Relaxed surfaces of MoAs2O6 (Aea2)

Miller indices refer to the conventional cell with roughly a = 5.0 Å, b = 18.4 Å, c = 5.5 Å. A slab's termination, or an adsorbate's site, needn't be the most stable one. Unless it was free, the lattice is the bulk crystal's, which may come from another functional.

A (010) slab (8 As, 4 Mo and 24 O atoms), relaxed in r2SCAN+rVV10:
36
Lattice="5.0888 0 0 0 5.4194 0 0 0 31.5355" pbc="T T F"
O 3.689 1.58 7.268
O 3.944 4.29 7.268
As 3.125 0.163 8.202
As 4.508 2.873 8.202
O 4.432 0.311 9.466
O 3.202 3.021 9.466
O 1.528 1.283 10.699
O 1.017 3.993 10.699
Mo 2.588 2.58 11.197
Mo 5.045 5.29 11.197
O 4.034 1.719 11.699
O 3.599 4.428 11.699
O 0.687 0.097 12.917
O 1.857 2.807 12.917
As 2.006 0.19 14.173
As 0.538 2.9 14.173
O 1.2 1.512 15.104
O 1.345 4.222 15.104
O 3.744 1.512 16.432
O 3.889 4.222 16.432
As 4.551 0.19 17.362
As 3.083 2.9 17.362
O 3.232 0.097 18.618
O 4.402 2.807 18.618
O 1.49 1.719 19.837
O 1.055 4.428 19.837
Mo 0.044 2.58 20.339
Mo 2.501 5.29 20.339
O 4.072 1.283 20.837
O 3.561 3.993 20.837
O 1.887 0.311 22.07
O 0.657 3.021 22.07
As 0.581 0.163 23.333
As 1.964 2.873 23.333
O 1.145 1.58 24.267
O 1.4 4.29 24.267

A (010) slab (12 As, 6 Mo and 36 O atoms), relaxed in r2SCAN+rVV10 with the first 22 atoms held:
54
Lattice="5.0888 0 0 0 5.4194 0 0 0 40.682" pbc="T T F"
O 1.402 1.531 15.099
O 1.143 4.241 15.099
O 3.946 1.531 16.436
O 3.687 4.241 16.436
As 4.57 0.107 17.353
As 3.064 2.817 17.353
O 3.286 0.237 18.64
O 4.347 2.946 18.64
O 1.258 1.531 19.783
O 1.287 4.241 19.783
Mo 0 2.624 20.341
Mo 2.544 5.333 20.341
O 3.831 1.531 20.899
O 3.802 4.241 20.899
O 1.803 0.237 22.042
O 0.741 2.946 22.042
As 0.519 0.107 23.329
As 2.025 2.817 23.329
O 1.143 1.531 24.246
O 1.402 4.241 24.246
O 3.687 1.531 25.583
O 3.946 4.241 25.583
O 3.693 1.674 7.264
O 3.94 4.384 7.264
As 3.124 0.259 8.198
As 4.509 2.969 8.198
O 4.429 0.402 9.463
O 3.204 3.112 9.463
O 1.517 1.391 10.695
O 1.027 4.101 10.695
Mo 2.587 2.678 11.195
Mo 5.046 5.388 11.195
O 4.025 1.803 11.697
O 3.608 4.513 11.697
O 0.691 0.214 12.913
O 1.853 2.924 12.913
As 2.006 0.107 14.174
As 0.538 2.816 14.174
As 3.082 0.107 26.508
As 4.551 2.816 26.508
O 4.397 0.214 27.769
O 3.236 2.924 27.769
O 1.063 1.803 28.984
O 1.481 4.513 28.984
Mo 2.502 2.678 29.487
Mo 0.043 5.388 29.487
O 3.572 1.391 29.987
O 4.061 4.101 29.987
O 0.66 0.402 31.219
O 1.885 3.112 31.219
As 1.965 0.259 32.484
As 0.58 2.969 32.484
O 1.396 1.674 33.418
O 1.148 4.384 33.418
